Relaxed surfaces of Ag2ZnSnS4 (I-4)

Miller indices refer to the conventional cell with roughly a = 5.8 Å, c = 10.9 Å. A slab's termination, or an adsorbate's site, needn't be the most stable one. Unless it was free, the lattice is the bulk crystal's, which may come from another functional.

A (101) slab (12 Ag, 24 S, 6 Sn and 6 Zn atoms), relaxed in r2SCAN with the first 22 atoms held:
48
Lattice="6.8132 0 0 -1.8447 10.5223 0 0 0 29.7862" pbc="T T F"
S 3.33 3.421 11.733
S -0.998 8.683 11.733
Ag 0.922 2.782 12.329
Ag 3.407 8.043 12.329
S -0.27 4.919 13.085
S 2.215 10.18 13.085
Zn 4.329 4.39 13.611
Zn 0 9.651 13.611
S 0.742 1.09 14.244
S 3.226 6.351 14.244
Sn 5.251 0.738 14.893
Sn 0.922 5.999 14.893
S 4.215 2.869 15.381
S -0.114 8.13 15.381
Ag 1.845 2.346 16.175
Ag 4.329 7.607 16.175
S 0.846 4.594 16.862
S 3.33 9.856 16.862
Ag 5.251 3.955 17.457
Ag 0.922 9.216 17.457
S 1.575 0.831 18.214
S 4.059 6.092 18.214
S 2.131 4.056 7.935
S 4.752 9.024 7.893
Ag 3.058 1.922 8.26
S 5.645 5.298 8.898
Zn 2.932 8.524 9.022
S 1.386 10.246 9.04
Zn 0.217 3.523 9.089
Sn -0.944 10.012 9.737
Sn 3.47 4.881 9.822
S -0.166 1.648 10.268
S 2.24 6.898 10.361
Ag 4.204 1.141 11.032
Ag -0.25 6.358 11.022
Zn 6.204 0.282 18.785
Zn 1.896 5.522 18.832
S 5.085 2.237 19.333
S 0.674 7.467 19.307
Sn 2.773 1.956 20.069
Sn 5.218 7.01 20.156
S 4.074 9.187 20.448
S 1.797 4.069 20.592
Ag 6.113 3.935 20.856
Ag 1.542 9.146 20.874
Ag -1.01 10.223 21.676
S 2.911 0.719 22.132
S 5.133 5.796 22.11

A (103) slab (8 Ag, 16 S, 4 Sn and 4 Zn atoms), relaxed in r2SCAN with the first 12 atoms held:
32
Lattice="5.8182 0 0 -2.9091 10.2791 0 0 0 26.2939" pbc="T T F"
S 4.394 4.671 11.071
Ag 0 6.774 11.409
S -1.607 8.721 11.843
Ag 2.909 0.399 12.177
S 1.424 2.46 12.447
Sn 2.909 4.304 12.946
S 1.607 6.303 13.348
Zn 2.909 8.209 13.714
S 1.485 10.01 14.145
Ag 0 1.834 14.483
S 4.211 3.781 14.917
Ag 0 5.739 15.251
S -0.625 4.961 7.572
S -1.499 8.989 7.865
Zn -0.309 7.071 8.332
S 0.834 3.694 8.445
Ag 2.924 0.231 8.873
Ag 2.994 4.857 8.906
S 1.643 7.079 9.49
Sn 2.9 9.095 9.873
S 4.696 0.944 10.255
Zn 0.151 3.064 10.575
S -1.426 7.839 15.471
Sn 0.067 9.668 16.106
S 1.62 1.376 16.384
Zn 2.862 3.263 16.875
S 1.483 5.116 17.236
Ag 2.701 7.27 17.252
Ag 5.394 1.09 17.795
S 1.285 9.192 18.073
Sn -0.744 5.463 18.34
S 4.317 3.148 18.631

A (123) slab (10 Ag, 20 S, 5 Sn and 5 Zn atoms), relaxed in r2SCAN with the first 15 atoms held:
40
Lattice="6.8132 0 0 -2.4842 12.7705 0 0 0 24.8012" pbc="T T F"
S 2.947 3.984 10.511
Ag 2.767 12.467 10.898
S 6.287 2.011 11.262
Zn -0.64 10.479 11.426
S 0.359 12.564 11.766
Sn 2.767 8.491 11.954
S 3.959 10.586 12.164
Ag -0.64 6.502 12.482
S 0.463 8.802 12.624
Ag 2.767 4.514 13.011
S 3.803 6.829 13.375
Zn 6.174 2.526 13.539
S 0.359 4.611 13.879
Sn 2.767 0.538 14.067
S 3.959 2.633 14.277
Sn -1.444 11.638 7.313
S 5.357 3.001 7.51
Zn 4.285 1.036 7.813
S 2.057 1.068 7.812
S 3.092 12.028 8.374
Ag 1.785 10.074 8.844
S -0.634 10.046 9.148
Ag 5.248 7.812 9.363
S 2.753 7.823 9.585
Sn 5.265 3.626 9.76
Zn 1.831 5.777 9.858
S -0.407 5.77 9.995
Ag 1.804 1.609 10.239
Ag 3.343 11.215 14.539
S 0.398 0.744 14.657
Ag -0.018 9.443 15.144
S 1.174 11.694 15.58
Zn 3.642 7.597 15.659
S 4.547 9.64 15.971
Sn 0.181 5.602 16.155
Ag 3.262 3.941 16.28
S 1.359 7.698 16.264
Ag 0.801 2.242 16.451
S 4.709 5.906 16.846
S 1.245 4.143 17.76
